Relaxed surfaces of ScAl7N8 (Cm)

Miller indices refer to the conventional cell with roughly a = 10.1 Å, b = 6.4 Å, c = 7.5 Å, beta = 132.5°. A slab's termination, or an adsorbate's site, needn't be the most stable one. Unless it was free, the lattice is the bulk crystal's, which may come from another functional.

A (010) slab (28 Al, 32 N and 4 Sc atoms), relaxed in r2SCAN:
64
Lattice="7.4162 0 0 -0.6692 7.3979 0 0 0 27.7141" pbc="T T F"
N 1.031 3.644 7.365
N 0.887 7.299 7.38
Al 1.668 1.772 7.477
Al 1.332 5.478 7.57
Sc 6.713 7.361 8.877
N 6.492 1.735 9.11
Al 0.29 3.095 9.103
N 5.334 5.912 9.142
N 2.092 2.199 9.246
N 2.376 5.373 9.172
Al 3.157 3.682 9.295
Al 3.73 6.593 9.419
N 4.477 3.462 10.534
Al 5.407 1.811 10.586
Al 5.72 4.9 10.621
N 4.077 0.424 10.739
Al 2.303 1.116 10.74
N 0.042 4.122 10.683
N 0.356 7.152 10.723
Al 1.26 5.558 10.755
Al 6.687 7.351 12.228
N 6.379 1.621 12.271
N 1.973 2.178 12.28
Al 0.27 3.014 12.251
Sc 3.392 3.693 12.282
N 2.348 5.451 12.274
N 5.383 5.891 12.28
Al 3.691 6.786 12.33
N 0.413 7.153 13.731
Al 2.327 1.176 13.842
N 0.032 4.101 13.814
Al 1.311 5.517 13.84
N 4.075 0.402 13.9
Al 5.354 1.818 13.874
Al 5.701 4.875 13.872
N 4.455 3.454 13.983
N 6.391 1.752 15.44
N 2.009 2.192 15.434
Al 0.318 3.087 15.384
N 2.337 5.32 15.443
N 5.347 5.877 15.434
Sc -0.651 7.392 15.432
Al 3.314 3.652 15.486
Al 3.644 6.713 15.464
N 4.085 0.424 17.031
Al 5.303 1.859 16.959
N 4.398 3.453 16.991
N 0.034 4.123 16.975
Al 5.677 4.815 16.974
Al 2.347 1.201 17.093
Al 1.364 5.51 17.128
N 0.435 7.161 17.18
Al 0.357 2.894 18.295
Al 6.531 7.381 18.42
N 6.418 1.674 18.542
N 5.465 5.898 18.468
N 1.96 2.213 18.572
N 2.45 5.434 18.604
Al 3.664 6.794 18.611
Sc 3.339 3.662 18.837
Al 5.375 1.78 20.144
Al 5.041 5.471 20.237
N 4.93 3.6 20.334
N 4.405 7.343 20.349
